Relaxed structures from a DFT study of the gas-phase silylation ScBr3 + SiH2Cl2 → Sc(SiHCl2)Br2 + HBr

They can include metastable forms and fragments. Learned potentials proposed many of the starting structures.

A free molecule (2 Br, 2 Cl, 1 H, 1 Sc and 1 Si atoms, singlet), relaxed in ωB97X-D3(BJ):
7
pbc="F F F"
Sc -0.983 -0.942 -0.012
Br -3.163 -0.033 0.511
Br -0.347 -3.25 0.347
Cl 0.743 2.749 0.48
Si 1 0.724 0.321
H 2.462 0.544 0.13
Cl 0.288 0.209 -1.778

The reactants' complex (3 Br, 2 Cl, 2 H, 1 Sc and 1 Si atoms, singlet), relaxed in ωB97X-D3(BJ):
9
pbc="F F F"
Sc -0.536 0.81 -1.6
Br -1.878 2.727 -2.213
Br -1.102 -1.362 -2.512
Br 1.85 1.116 -1.163
Cl -1.137 0.488 0.873
Si 0.535 -0.688 1.438
H 1.568 0.251 1.882
H 0.831 -1.553 0.292
Cl -0.13 -1.79 3.004
